Relaxed surfaces of Zr2Ni2Pd (P4/mbm)

Miller indices refer to the conventional cell with roughly a = 7.0 Å, c = 3.3 Å. A slab's termination, or an adsorbate's site, needn't be the most stable one. Unless it was free, the lattice is the bulk crystal's, which may come from another functional.

A (201) slab (12 Ni, 6 Pd and 12 Zr atoms), relaxed in RPBE:
30
Lattice="7.0623 0 0 0 9.7054 0 0 0 21.0558" pbc="T T F"
Ni 4.485 4.004 7.647
Ni 6.109 8.857 7.647
Zr 4.635 1.277 7.87
Zr 5.958 6.129 7.87
Pd 0.005 3.476 8.35
Pd 3.526 8.329 8.35
Zr 1.25 0.566 8.548
Zr 2.281 5.419 8.548
Ni 2.637 2.751 8.627
Ni 0.894 7.604 8.627
Ni 6.161 1.406 9.882
Ni 4.433 6.258 9.882
Zr 4.797 3.662 10.148
Zr 5.796 8.515 10.148
Pd 3.531 0.855 10.528
Pd 0 5.708 10.528
Zr 1.266 2.902 10.908
Zr 2.265 7.754 10.908
Ni 0.902 0.305 11.174
Ni 2.629 5.158 11.174
Ni 6.168 3.812 12.428
Ni 4.425 8.665 12.428
Zr 5.812 1.145 12.508
Zr 4.782 5.998 12.508
Pd 3.536 3.087 12.705
Pd 7.057 7.94 12.705
Zr 2.427 0.434 13.186
Zr 1.104 5.287 13.186
Ni 0.954 2.559 13.409
Ni 2.577 7.412 13.409

A (201) slab with H added as an adsorbate (1 H, 12 Ni, 6 Pd and 12 Zr atoms), relaxed in RPBE with the first 16 atoms held:
31
Lattice="7.0623 0 0 0 9.7054 0 0 0 21.0558" pbc="T T F"
Ni 4.485 4.004 6.397
Ni 6.109 8.857 6.397
Zr 4.635 1.277 6.62
Zr 5.958 6.129 6.62
Pd 0.005 3.476 7.1
Pd 3.526 8.329 7.1
Zr 1.25 0.566 7.298
Zr 2.281 5.419 7.298
Ni 2.637 2.751 7.377
Ni 0.894 7.604 7.377
Ni 6.161 1.406 8.632
Ni 4.433 6.258 8.632
Zr 4.797 3.662 8.898
Zr 5.796 8.515 8.898
Pd 3.531 0.855 9.278
Pd 0 5.708 9.278
Zr 1.267 2.895 9.676
Zr 2.281 7.743 9.656
Ni 0.904 0.265 9.859
Ni 2.641 5.141 9.915
Ni 6.165 3.79 11.138
Zr 4.796 5.991 11.249
Ni 4.435 8.653 11.184
Zr 5.885 1.112 11.357
Pd 0.011 7.896 11.434
Pd 3.526 3.056 11.45
Zr 2.315 0.432 11.93
Zr 1.127 5.226 11.927
Ni 2.595 7.396 12.156
Ni 0.915 2.544 12.286
H 0.409 1.068 12.92

A (201) slab with H added as an adsorbate (1 H, 12 Ni, 6 Pd and 12 Zr atoms), relaxed in RPBE with the first 16 atoms held:
31
Lattice="7.0623 0 0 0 9.7054 0 0 0 21.0558" pbc="T T F"
Ni 4.485 4.004 6.397
Ni 6.109 8.857 6.397
Zr 4.635 1.277 6.62
Zr 5.958 6.129 6.62
Pd 0.005 3.476 7.1
Pd 3.526 8.329 7.1
Zr 1.25 0.566 7.298
Zr 2.281 5.419 7.298
Ni 2.637 2.751 7.377
Ni 0.894 7.604 7.377
Ni 6.161 1.406 8.632
Ni 4.433 6.258 8.632
Zr 4.797 3.662 8.898
Zr 5.796 8.515 8.898
Pd 3.531 0.855 9.278
Pd 0 5.708 9.278
Zr 1.264 2.903 9.647
Zr 2.285 7.743 9.65
Ni 0.898 0.264 9.919
Ni 2.623 5.157 9.934
Ni 6.163 3.767 11.152
Ni 4.422 8.668 11.158
Zr 5.836 1.132 11.259
Zr 4.827 5.998 11.292
Pd 3.538 3.081 11.453
Pd 0.019 8.066 11.554
Zr 2.405 0.409 11.924
Zr 1.078 5.277 11.963
Ni 2.622 7.354 12.136
Ni 0.974 2.553 12.153
H 6.541 6.579 12.514

A (201) slab with OH added as an adsorbate (1 H, 12 Ni, 1 O, 6 Pd and 12 Zr atoms), relaxed in RPBE with the first 16 atoms held:
32
Lattice="7.0623 0 0 0 9.7054 0 0 0 21.0558" pbc="T T F"
Ni 4.485 4.004 6.397
Ni 6.109 8.857 6.397
Zr 4.635 1.277 6.62
Zr 5.958 6.129 6.62
Pd 0.005 3.476 7.1
Pd 3.526 8.329 7.1
Zr 1.25 0.566 7.298
Zr 2.281 5.419 7.298
Ni 2.637 2.751 7.377
Ni 0.894 7.604 7.377
Ni 6.161 1.406 8.632
Ni 4.433 6.258 8.632
Zr 4.797 3.662 8.898
Zr 5.796 8.515 8.898
Pd 3.531 0.855 9.278
Pd 0 5.708 9.278
Zr 1.256 2.881 9.638
Zr 2.233 7.786 9.63
Ni 2.59 5.191 9.874
Ni 0.897 0.323 9.997
Ni 4.403 8.547 11.044
Ni 6.169 3.752 11.152
Zr 4.753 5.949 11.257
Zr 5.767 1.094 11.43
Pd 3.467 3.264 11.413
Pd 7.033 7.906 11.455
Zr 1.105 5.215 11.918
Zr 2.583 0.414 12.077
Ni 0.941 2.405 12.092
Ni 2.53 7.367 12.108
O 4.393 0.955 13.185
H 4.348 1.811 13.653

A (201) slab with OH added as an adsorbate (1 H, 12 Ni, 1 O, 6 Pd and 12 Zr atoms), relaxed in RPBE with the first 16 atoms held:
32
Lattice="7.0623 0 0 0 9.7054 0 0 0 21.0558" pbc="T T F"
Ni 4.485 4.004 6.397
Ni 6.109 8.857 6.397
Zr 4.635 1.277 6.62
Zr 5.958 6.129 6.62
Pd 0.005 3.476 7.1
Pd 3.526 8.329 7.1
Zr 1.25 0.566 7.298
Zr 2.281 5.419 7.298
Ni 2.637 2.751 7.377
Ni 0.894 7.604 7.377
Ni 6.161 1.406 8.632
Ni 4.433 6.258 8.632
Zr 4.797 3.662 8.898
Zr 5.796 8.515 8.898
Pd 3.531 0.855 9.278
Pd 0 5.708 9.278
Zr 1.256 2.889 9.689
Zr 2.293 7.755 9.654
Ni 0.896 0.266 9.87
Ni 2.647 5.135 9.895
Ni 6.152 3.782 11.144
Zr 4.791 5.985 11.246
Ni 4.438 8.685 11.199
Zr 5.903 1.109 11.418
Pd 7.055 7.858 11.411
Pd 3.534 3.051 11.46
Zr 1.126 5.287 11.903
Zr 2.253 0.442 11.969
Ni 2.616 7.441 12.163
Ni 0.994 2.758 12.303
O 0.362 0.864 13.108
H 0.15 0.679 14.039

A (201) slab with OH added as an adsorbate (1 H, 12 Ni, 1 O, 6 Pd and 12 Zr atoms), relaxed in RPBE with the first 16 atoms held:
32
Lattice="7.0623 0 0 0 9.7054 0 0 0 21.0558" pbc="T T F"
Ni 4.485 4.004 6.397
Ni 6.109 8.857 6.397
Zr 4.635 1.277 6.62
Zr 5.958 6.129 6.62
Pd 0.005 3.476 7.1
Pd 3.526 8.329 7.1
Zr 1.25 0.566 7.298
Zr 2.281 5.419 7.298
Ni 2.637 2.751 7.377
Ni 0.894 7.604 7.377
Ni 6.161 1.406 8.632
Ni 4.433 6.258 8.632
Zr 4.797 3.662 8.898
Zr 5.796 8.515 8.898
Pd 3.531 0.855 9.278
Pd 0 5.708 9.278
Zr 1.261 2.897 9.643
Zr 2.268 7.792 9.661
Ni 2.619 5.166 9.915
Ni 0.886 0.316 9.984
Zr 5.785 1.15 11.243
Ni 6.147 3.809 11.16
Zr 4.767 5.99 11.248
Ni 4.425 8.647 11.175
Pd 3.526 3.092 11.445
Pd 7.043 7.914 11.456
Zr 1.088 5.268 11.913
Ni 0.935 2.54 12.093
Ni 2.578 7.352 12.13
Zr 2.48 0.442 12.228
O 2.416 0.327 14.172
H 2.309 0.012 15.076

A (211) slab (40 Ni, 20 Pd and 40 Zr atoms), relaxed in r2SCAN:
100
Lattice="9.5602 0 0 4.4813 14.7302 0 0 0 26.284" pbc="T T F"
Pd 1.049 0.397 7.909
Zr 10.081 6.63 8.404
Ni 7.518 7.096 8.405
Zr 12.312 14.031 8.37
Ni 9.732 14.485 8.381
Ni 3.898 3.399 8.524
Ni 6.174 10.747 8.548
Zr 7.508 13.154 8.63
Zr 1.234 3.199 8.733
Zr 5.287 5.763 8.657
Zr 3.492 10.626 8.72
Pd 8.197 4.503 8.844
Pd 10.436 11.872 8.815
Ni 8.643 1.807 8.882
Ni 2.665 5.414 8.918
Ni 10.934 9.177 8.921
Ni 4.871 12.758 8.859
Zr 6.059 2.105 9.115
Zr 8.332 9.454 9.093
Pd 3.311 1.131 9.727
Pd 5.572 8.478 9.761
Zr 0.568 0.131 10.52
Ni 6.134 4.185 10.522
Zr 2.794 7.496 10.512
Ni 8.375 11.546 10.5
Ni 7.503 0.524 10.614
Ni 9.745 7.881 10.616
Zr 7.594 6.495 10.831
Zr 9.837 13.865 10.815
Pd 10.352 5.228 10.884
Zr 5.804 11.336 10.939
Pd 12.595 12.601 10.852
Zr 3.56 3.964 10.954
Ni 1.413 2.588 11.148
Ni 4.935 6.226 11.134
Ni 3.647 9.945 11.089
Ni 7.196 13.596 11.155
Zr 8.352 2.973 11.279
Zr 10.598 10.355 11.265
Pd 5.599 1.929 11.998
Pd 7.855 9.295 11.989
Zr 2.817 0.904 12.749
Zr 5.057 8.265 12.718
Ni 11.975 8.682 12.839
Ni 9.73 1.323 12.87
Ni 8.488 4.985 12.876
Ni 10.737 12.359 12.873
Pd 3.062 6 13.142
Zr 9.841 7.27 13.115
Pd 5.303 13.365 13.142
Zr 12.073 14.644 13.122
Zr 5.844 4.73 13.169
Zr 8.093 12.087 13.162
Ni 3.709 3.318 13.445
Ni 7.197 7.016 13.408
Ni 5.954 10.677 13.414
Ni 9.429 14.372 13.411
Zr 12.867 11.097 13.535
Zr 10.627 3.735 13.566
Pd 7.83 2.705 14.295
Pd 10.086 10.072 14.286
Zr 5.086 1.646 15.019
Zr 7.333 9.027 15.005
Ni 10.75 5.774 15.15
Ni 4.711 9.412 15.136
Ni 12.97 13.135 15.129
Ni 2.477 2.056 15.195
Zr 0.321 0.665 15.345
Zr 2.564 8.037 15.33
Pd 5.332 6.772 15.4
Pd 7.571 14.13 15.432
Zr 8.091 5.506 15.453
Zr 10.329 12.866 15.469
Ni 5.94 4.12 15.668
Ni 8.182 11.477 15.67
Ni 7.31 0.454 15.784
Zr 3.33 4.504 15.772
Ni 9.551 7.815 15.762
Zr 5.557 11.87 15.764
Pd 10.112 3.522 16.523
Pd 12.374 10.869 16.557
Zr 7.353 2.546 17.191
Zr 9.626 9.895 17.169
Ni 4.751 2.824 17.363
Ni 3.46 6.587 17.366
Pd 7.488 7.497 17.44
Ni 7.041 10.193 17.402
Ni 5.734 13.973 17.425
Pd 5.249 0.129 17.469
Zr 2.633 1.375 17.564
Zr 10.397 6.237 17.627
Zr 4.89 8.801 17.551
Ni 9.511 1.253 17.736
Zr 12.658 13.577 17.654
Ni 11.787 8.602 17.76
Ni 8.167 4.904 17.879
Zr 5.603 5.371 17.88
Ni 10.434 12.246 17.903
Zr 7.854 12.7 17.914
Pd 5.075 11.604 18.375

A (201) slab (20 Ni, 10 Pd and 20 Zr atoms), relaxed in r2SCAN:
50
Lattice="6.9681 0 0 0 9.5602 0 0 0 25.7363" pbc="T T F"
Ni 4.445 3.903 7.695
Ni 6.007 8.683 7.695
Zr 4.559 1.208 7.844
Zr 5.893 5.988 7.844
Pd 0.006 3.377 8.343
Pd 3.479 8.157 8.343
Zr 1.234 0.511 8.501
Zr 2.25 5.291 8.501
Ni 2.603 2.666 8.609
Ni 0.881 7.446 8.609
Ni 6.075 1.322 9.804
Ni 4.377 6.102 9.804
Zr 4.705 3.529 10.142
Zr 5.747 8.309 10.142
Pd 3.467 0.788 10.447
Pd 0.017 5.568 10.447
Zr 1.244 2.791 10.848
Zr 2.24 7.571 10.848
Ni 0.875 0.175 11.062
Ni 2.609 4.955 11.062
Ni 6.11 3.71 12.282
Ni 4.342 8.49 12.282
Zr 5.76 1.057 12.495
Zr 4.693 5.837 12.495
Pd 3.484 3.062 12.868
Pd 0 7.842 12.868
Zr 2.275 0.287 13.241
Zr 1.209 5.067 13.241
Ni 0.858 2.414 13.454
Ni 2.626 7.195 13.454
Ni 4.359 1.169 14.675
Ni 6.093 5.949 14.675
Zr 5.724 3.333 14.888
Zr 4.728 8.113 14.888
Pd 6.951 0.556 15.29
Pd 3.502 5.336 15.29
Zr 2.263 2.596 15.594
Zr 1.221 7.376 15.594
Ni 2.591 0.022 15.932
Ni 0.893 4.802 15.932
Ni 4.365 3.458 17.127
Ni 6.087 8.238 17.127
Zr 4.718 0.834 17.236
Zr 5.734 5.614 17.236
Pd 6.963 2.748 17.393
Pd 3.49 7.528 17.393
Zr 1.075 0.136 17.892
Zr 2.409 4.916 17.892
Ni 2.523 2.221 18.041
Ni 0.961 7.001 18.041

A (310) slab (20 Ni, 10 Pd and 20 Zr atoms), relaxed in r2SCAN:
50
Lattice="3.2727 0 0 0 22.0352 0 0 0 24.9138" pbc="T T F"
Ni 1.636 19.742 7.47
Zr 0 13.02 7.789
Ni 1.636 7.057 7.881
Ni 1.636 1.658 8.033
Zr 0 9.12 7.964
Pd 1.636 4.4 8.257
Pd 1.636 15.413 8.303
Ni 1.636 11.024 8.424
Zr 0 17.996 8.539
Zr 0 21.511 8.557
Ni 1.636 13.145 9.719
Zr 0 6.254 9.765
Zr 0 2.63 9.866
Ni 1.636 0.549 10.24
Pd 1.636 8.817 10.229
Ni 1.636 17.191 10.291
Pd 1.636 19.85 10.309
Zr 0 15.008 10.63
Zr 0 11.312 10.656
Ni 1.636 4.379 10.849
Ni 1.636 6.609 11.816
Zr 0 18.098 12.147
Zr 0 21.725 12.055
Pd 1.636 2.204 12.457
Ni 1.636 10.465 12.459
Pd 1.636 13.221 12.457
Ni 1.636 15.977 12.454
Zr 0 8.344 12.766
Zr 0 4.717 12.859
Ni 1.636 19.833 13.098
Ni 1.636 0.028 14.065
Zr 0 11.434 14.284
Zr 0 15.13 14.257
Pd 1.636 6.592 14.604
Ni 1.636 9.251 14.622
Ni 1.636 3.858 14.673
Pd 1.636 17.625 14.685
Zr 0 1.777 15.047
Zr 0 20.188 15.149
Ni 1.636 13.297 15.194
Zr 0 4.931 16.357
Zr 0 8.446 16.375
Ni 1.636 15.418 16.49
Pd 1.636 11.029 16.611
Pd 1.636 0.007 16.657
Ni 1.636 2.749 16.881
Zr 0 17.322 16.949
Ni 1.636 19.385 17.033
Zr 0 13.422 17.125
Ni 1.636 6.7 17.444

A (110) slab (12 Ni, 6 Pd and 12 Zr atoms), relaxed in r2SCAN:
30
Lattice="3.2727 0 0 0 9.8544 0 0 0 29.7816" pbc="T T F"
Pd 1.636 0.074 7.809
Zr 0 2.271 8.381
Ni 1.636 7.494 8.698
Ni 1.636 3.71 9.772
Zr 0 5.714 9.941
Ni 1.636 1.284 10.11
Zr 0 9.078 10.069
Ni 1.636 7.343 11.189
Zr 0 2.574 11.681
Pd 1.636 4.916 12.379
Pd 1.636 9.828 12.443
Zr 0 7.37 13.175
Ni 1.636 2.443 13.651
Zr 0 0.721 14.891
Zr 0 4.162 14.891
Ni 1.636 6.128 14.891
Ni 1.636 8.603 14.891
Ni 1.636 2.443 16.13
Zr 0 7.37 16.606
Pd 1.636 9.828 17.338
Pd 1.636 4.916 17.403
Zr 0 2.574 18.1
Ni 1.636 7.343 18.593
Ni 1.636 1.284 19.672
Zr 0 9.078 19.713
Zr 0 5.714 19.84
Ni 1.636 3.71 20.009
Ni 1.636 7.494 21.084
Zr 0 2.271 21.4
Pd 1.636 0.074 21.972

A (210) slab (32 Ni, 16 Pd and 32 Zr atoms), relaxed in r2SCAN:
80
Lattice="3.2727 0 0 0 31.1624 0 0 0 27.465" pbc="T T F"
Ni 1.636 11.042 7.839
Ni 1.636 22.925 7.826
Pd 1.636 29.615 7.819
Ni 1.636 7.213 7.876
Ni 1.636 26.904 7.883
Zr 0 9.094 8.733
Zr 0 24.825 8.673
Zr 0 0.552 9.102
Zr 0 16.303 9.069
Zr 0 21.352 9.142
Zr 0 5.66 9.213
Pd 1.636 18.739 9.245
Pd 1.636 3.139 9.334
Zr 0 12.436 9.538
Zr 0 28.119 9.603
Ni 1.636 14.439 9.94
Ni 1.636 10.468 10.207
Ni 1.636 26.1 10.206
Ni 1.636 30.019 10.335
Pd 1.636 23.409 10.624
Pd 1.636 7.767 10.686
Ni 1.636 16.687 10.978
Ni 1.636 20.768 10.967
Ni 1.636 1.15 11.053
Ni 1.636 5.151 11.087
Zr 0 18.66 11.601
Zr 0 3.06 11.704
Zr 0 9.906 12.108
Pd 1.636 12.466 12.053
Zr 0 14.936 12.103
Zr 0 25.521 12.108
Pd 1.636 28.043 12.179
Zr 0 30.64 12.312
Zr 0 21.905 12.718
Zr 0 6.288 12.811
Ni 1.636 19.885 13.281
Ni 1.636 4.274 13.429
Ni 1.636 8.173 13.387
Ni 1.636 23.771 13.351
Pd 1.636 17.133 13.665
Pd 1.636 1.565 13.8
Ni 1.636 14.424 14.036
Ni 1.636 10.524 14.078
Ni 1.636 26.089 14.114
Ni 1.636 29.975 14.183
Zr 0 12.41 14.654
Zr 0 27.954 14.747
Zr 0 19.22 15.153
Pd 1.636 21.817 15.286
Zr 0 3.761 15.362
Pd 1.636 6.231 15.412
Zr 0 8.791 15.357
Zr 0 24.339 15.357
Zr 0 15.638 15.761
Zr 0 0.038 15.864
Ni 1.636 13.546 16.378
Ni 1.636 17.547 16.412
Ni 1.636 2.011 16.487
Ni 1.636 29.092 16.498
Pd 1.636 10.93 16.779
Pd 1.636 26.451 16.841
Ni 1.636 19.841 17.13
Ni 1.636 8.229 17.258
Ni 1.636 23.76 17.259
Ni 1.636 4.259 17.525
Zr 0 6.261 17.927
Zr 0 21.741 17.861
Pd 1.636 15.559 18.131
Pd 1.636 31.121 18.22
Zr 0 13.037 18.252
Zr 0 28.508 18.323
Zr 0 2.395 18.396
Zr 0 18.145 18.363
Zr 0 9.603 18.732
Zr 0 25.035 18.792
Ni 1.636 7.656 19.626
Ni 1.636 11.485 19.589
Pd 1.636 20.245 19.646
Ni 1.636 22.956 19.582
Ni 1.636 26.935 19.639

A (211) slab (20 Ni, 10 Pd and 20 Zr atoms), relaxed in r2SCAN with the first 17 atoms held:
50
Lattice="7.6984 0 0 -2.7825 9.1463 0 0 0 25.549" pbc="T T F"
Zr -0.728 5.388 10.833
Zr 2.862 2.287 10.937
Pd -0.325 8.411 10.885
Ni 4.822 0.648 11.166
Ni 0.277 2.932 11.168
Zr 2.425 7.151 11.279
Pd 4.22 4.797 12.014
Zr 6.015 2.443 12.749
Ni 0.465 6.661 12.859
Ni 3.619 8.946 12.861
Pd 1.067 1.183 13.142
Zr -2.12 7.307 13.09
Zr 1.47 4.206 13.194
Ni 3.43 2.567 13.423
Ni -1.114 4.851 13.425
Zr 1.034 9.07 13.535
Pd 2.829 6.716 14.27
Pd 7.024 0.903 7.908
Ni -1.288 5.121 8.405
Zr -1.574 7.719 8.374
Ni 3.325 2.763 8.51
Zr 0.633 3.373 8.649
Zr 4.298 0.273 8.75
Pd 1.007 6.541 8.842
Ni 1.787 0.962 8.872
Ni 3.46 7.745 8.867
Zr 3.91 5.19 9.124
Pd 5.657 2.858 9.719
Zr 7.413 0.516 10.512
Ni 1.89 4.68 10.553
Ni 5.019 7.03 10.598
Zr 4.628 4.384 15.012
Ni -0.951 8.601 15.145
Ni 5.005 1.774 15.188
Zr 6.965 0.119 15.33
Pd -0.335 3.139 15.424
Zr 0.078 6.149 15.449
Ni 2.026 4.499 15.681
Zr 2.421 1.872 15.766
Ni 5.132 6.863 15.758
Pd 1.398 8.648 16.507
Zr 3.142 6.297 17.19
Ni 0.392 1.395 17.373
Ni 3.612 3.711 17.361
Pd 6.049 4.988 17.443
Zr 5.629 2.136 17.558
Zr -1.294 8.121 17.622
Ni 3.733 8.75 17.735
Zr 0.956 3.809 17.895
Ni 0.652 6.399 17.873

A (110) slab (12 Ni, 6 Pd and 12 Zr atoms), relaxed in r2SCAN with the first 10 atoms held:
30
Lattice="3.2727 0 0 0 9.8544 0 0 0 29.0357" pbc="T T F"
Pd 1.636 0 12.427
Pd 1.636 4.927 12.427
Zr 0 2.464 13.173
Ni 1.636 7.391 13.657
Ni 1.636 1.23 14.891
Ni 1.636 3.698 14.891
Zr 0 5.673 14.891
Zr 0 9.109 14.891
Ni 1.636 7.391 16.125
Zr 0 2.464 16.609
Pd 1.636 5.025 7.766
Pd 1.636 9.757 7.766
Zr 0 7.391 8.349
Ni 1.636 2.464 8.625
Zr 0 0.777 9.944
Zr 0 4.15 9.944
Ni 1.636 6.187 10.033
Ni 1.636 8.595 10.033
Ni 1.636 2.464 11.162
Zr 0 7.391 11.706
Pd 1.636 4.944 17.389
Pd 1.636 9.838 17.389
Zr 0 7.391 18.105
Ni 1.636 2.464 18.563
Zr 0 0.789 19.739
Zr 0 4.138 19.739
Ni 1.636 6.152 19.915
Ni 1.636 8.629 19.915
Ni 1.636 2.464 21.053
Zr 0 7.391 21.359

A (210) slab (16 Ni, 8 Pd and 16 Zr atoms), relaxed in r2SCAN with the first 15 atoms held:
40
Lattice="3.2727 0 0 0 15.5812 0 0 0 27.0776" pbc="T T F"
Zr 0 3.045 11.631
Zr 0 9.892 12.103
Pd 1.636 12.465 12.174
Zr 0 15.038 12.246
Zr 0 6.304 12.718
Ni 1.636 4.284 13.345
Ni 1.636 8.178 13.342
Pd 1.636 1.558 13.732
Ni 1.636 10.519 14.123
Ni 1.636 14.413 14.12
Zr 0 12.394 14.747
Zr 0 3.659 15.219
Pd 1.636 6.232 15.291
Zr 0 8.806 15.362
Zr 0 0.071 15.834
Ni 1.636 7.292 7.849
Pd 1.636 13.982 7.78
Ni 1.636 11.278 7.876
Zr 0 9.206 8.675
Zr 0 0.524 9.044
Zr 0 5.721 9.162
Pd 1.636 3.136 9.274
Zr 0 12.502 9.59
Ni 1.636 10.487 10.208
Ni 1.636 14.412 10.284
Pd 1.636 7.794 10.626
Ni 1.636 1.134 10.98
Ni 1.636 5.155 11.002
Ni 1.636 2.003 16.435
Ni 1.636 13.554 16.468
Pd 1.636 10.914 16.827
Ni 1.636 8.204 17.229
Ni 1.636 4.253 17.408
Zr 0 6.225 17.818
Pd 1.636 15.575 18.198
Zr 0 2.441 18.343
Zr 0 13.002 18.316
Zr 0 9.538 18.754
Ni 1.636 7.566 19.575
Ni 1.636 11.416 19.625

A (320) slab (24 Ni, 12 Pd and 24 Zr atoms), relaxed in r2SCAN with the first 25 atoms held:
60
Lattice="3.2727 0 0 0 25.124 0 0 0 27.8057" pbc="T T F"
Zr 0 7.482 11.702
Zr 0 0.629 12.083
Ni 1.636 9.419 12.09
Ni 1.636 15.703 12.088
Pd 1.636 23.191 12.332
Ni 1.636 5.556 12.575
Ni 1.636 11.839 12.574
Zr 0 20.629 12.58
Zr 0 13.777 12.961
Pd 1.636 2.899 13.298
Zr 0 17.145 13.635
Ni 1.636 0.242 14.02
Zr 0 10.293 14.016
Ni 1.636 19.082 14.022
Pd 1.636 7.73 14.264
Zr 0 5.168 14.512
Ni 1.636 15.219 14.508
Ni 1.636 21.502 14.506
Zr 0 23.44 14.894
Pd 1.636 12.562 15.23
Zr 0 1.684 15.567
Zr 0 19.956 15.948
Ni 1.636 3.621 15.955
Ni 1.636 9.905 15.953
Pd 1.636 17.394 16.197
Pd 1.636 24.135 7.782
Ni 1.636 21.459 8.222
Zr 0 6.347 8.414
Pd 1.636 3.873 8.643
Ni 1.636 17.497 8.697
Zr 0 1.288 8.753
Zr 0 19.498 9.274
Pd 1.636 8.585 9.58
Zr 0 22.896 9.766
Ni 1.636 6.013 10.167
Zr 0 16.095 10.198
Ni 1.636 24.881 10.21
Ni 1.636 2.121 10.609
Pd 1.636 13.533 10.58
Ni 1.636 20.964 10.625
Zr 0 10.952 10.662
Zr 0 4.072 11.056
Pd 1.636 18.322 11.385
Zr 0 14.839 16.482
Ni 1.636 24.789 16.458
Ni 1.636 5.99 16.606
Zr 0 8.003 16.758
Pd 1.636 22.208 17.15
Zr 0 11.394 17.324
Zr 0 4.307 17.778
Pd 1.636 1.861 17.942
Ni 1.636 13.353 17.944
Ni 1.636 19.581 17.876
Ni 1.636 9.507 18.353
Ni 1.636 15.65 18.412
Zr 0 24.45 18.362
Zr 0 17.69 18.605
Zr 0 21.072 19.251
Ni 1.636 23.046 19.861
Ni 1.636 19.137 20.249

A (100) slab (8 Ni, 4 Pd and 8 Zr atoms), relaxed in r2SCAN:
20
Lattice="3.2727 0 0 0 6.9681 0 0 0 27.8814" pbc="T T F"
Ni 1.636 0.924 7.842
Zr 0 5.692 7.755
Pd 1.636 3.531 8.788
Ni 1.636 6.146 9.572
Zr 0 1.255 9.892
Zr 0 4.695 11.009
Ni 1.636 2.579 11.366
Pd 1.636 6.941 12.179
Ni 1.636 4.326 13.087
Zr 0 2.235 13.418
Zr 0 5.72 14.463
Ni 1.636 0.842 14.794
Pd 1.636 3.457 15.702
Ni 1.636 6.063 16.515
Zr 0 1.211 16.872
Zr 0 4.739 17.989
Ni 1.636 2.662 18.309
Pd 1.636 0.047 19.094
Ni 1.636 4.408 20.039
Zr 0 2.208 20.126

A (001) slab (16 Ni, 8 Pd and 16 Zr atoms), relaxed in r2SCAN with the first 20 atoms held:
40
Lattice="6.9681 0 0 0 6.9681 0 0 0 26.4544" pbc="T T F"
Pd 0 0 10.773
Ni 4.357 0.873 10.773
Ni 0.873 2.611 10.773
Pd 3.484 3.484 10.773
Ni 6.096 4.357 10.773
Ni 2.611 6.096 10.773
Zr 2.269 1.215 12.409
Zr 5.754 2.269 12.409
Zr 1.215 4.699 12.409
Zr 4.699 5.754 12.409
Pd 0 0 14.045
Ni 4.357 0.873 14.045
Ni 0.873 2.611 14.045
Pd 3.484 3.484 14.045
Ni 6.096 4.357 14.045
Ni 2.611 6.096 14.045
Zr 2.269 1.215 15.682
Zr 5.754 2.269 15.682
Zr 1.215 4.699 15.682
Zr 4.699 5.754 15.682
Ni 4.344 0.86 7.486
Ni 0.86 2.624 7.486
Ni 6.108 4.344 7.486
Ni 2.624 6.108 7.486
Pd 0 0 7.767
Pd 3.484 3.484 7.767
Zr 2.273 1.211 9.076
Zr 5.757 2.273 9.076
Zr 1.211 4.695 9.076
Zr 4.695 5.757 9.076
Ni 4.36 0.876 17.423
Ni 0.876 2.608 17.423
Ni 6.092 4.36 17.423
Ni 2.608 6.092 17.423
Pd 0 0 17.471
Pd 3.484 3.484 17.471
Zr 2.28 1.204 18.879
Zr 5.764 2.28 18.879
Zr 1.204 4.688 18.879
Zr 4.688 5.764 18.879

A (111) slab (32 Ni, 16 Pd and 32 Zr atoms), relaxed in r2SCAN:
80
Lattice="7.6984 0 0 -2.7825 15.1433 0 0 0 25.9045" pbc="T T F"
Ni 1.991 0.059 7.712
Ni 3.509 1.853 7.735
Zr 0.857 2.529 8.097
Zr -0.858 10.307 8.069
Ni 6.448 4.231 8.237
Ni 4.949 11.928 8.318
Zr 2.469 11.678 8.929
Zr 4.74 14.474 8.896
Pd 5.749 1.767 8.993
Zr 3.89 4.083 8.962
Zr 6.127 6.711 8.982
Pd -0.358 12.998 8.97
Pd 1.057 5.448 9.085
Pd 4.244 9.354 9.08
Ni 2.019 14.323 9.267
Ni 3.495 6.734 9.429
Zr 1.485 8.365 9.792
Zr 2.897 0.807 9.921
Ni -1.055 8.889 10.121
Ni 0.477 10.782 10.136
Ni 0.316 1.382 10.317
Ni 1.898 3.233 10.319
Zr 6.961 3.832 10.655
Zr 5.535 11.396 10.673
Ni 3.557 13.069 10.774
Ni 4.987 5.469 10.93
Zr 5.947 0.444 11.529
Pd 2.791 10.478 11.543
Zr 1.008 12.943 11.532
Zr 2.417 5.435 11.563
Pd -0.329 6.7 11.579
Zr 4.619 8.009 11.566
Pd -1.757 14.268 11.614
Pd 4.216 2.934 11.663
Ni 2.026 7.944 12.256
Ni 3.408 0.358 12.358
Zr 0.055 9.559 12.508
Zr 1.494 1.977 12.623
Ni 6.601 2.504 12.94
Ni 0.503 4.423 12.937
Ni 5.155 10.102 12.968
Ni -0.943 12.021 12.965
Zr 4.164 12.549 13.281
Zr 5.603 4.966 13.397
Ni 2.25 14.167 13.547
Ni 3.632 6.582 13.649
Pd 1.442 11.591 14.241
Pd 7.415 0.257 14.291
Zr 1.039 6.516 14.339
Pd 5.987 7.825 14.325
Zr 3.241 9.09 14.341
Zr 4.65 1.582 14.372
Pd 2.867 4.047 14.361
Zr -0.289 14.081 14.375
Ni 0.671 9.056 14.974
Ni 2.101 1.456 15.131
Zr 0.123 3.13 15.232
Zr -1.303 10.693 15.25
Ni 3.76 11.292 15.586
Ni -2.356 13.143 15.588
Ni 5.181 3.743 15.768
Ni -0.986 5.636 15.784
Zr 2.761 13.718 15.983
Zr 4.173 6.16 16.112
Ni 2.163 7.791 16.476
Ni 3.639 0.202 16.638
Pd 1.414 5.171 16.824
Pd 4.601 9.077 16.82
Pd 6.016 1.527 16.935
Zr -0.469 7.815 16.923
Zr 1.768 10.442 16.942
Pd -0.091 12.758 16.911
Zr 0.918 0.052 17.008
Zr 3.189 2.847 16.976
Ni 0.709 2.597 17.586
Ni -0.79 10.294 17.667
Zr 6.516 4.218 17.836
Zr 4.801 11.996 17.808
Ni 2.149 12.672 18.17
Ni 3.667 14.466 18.192
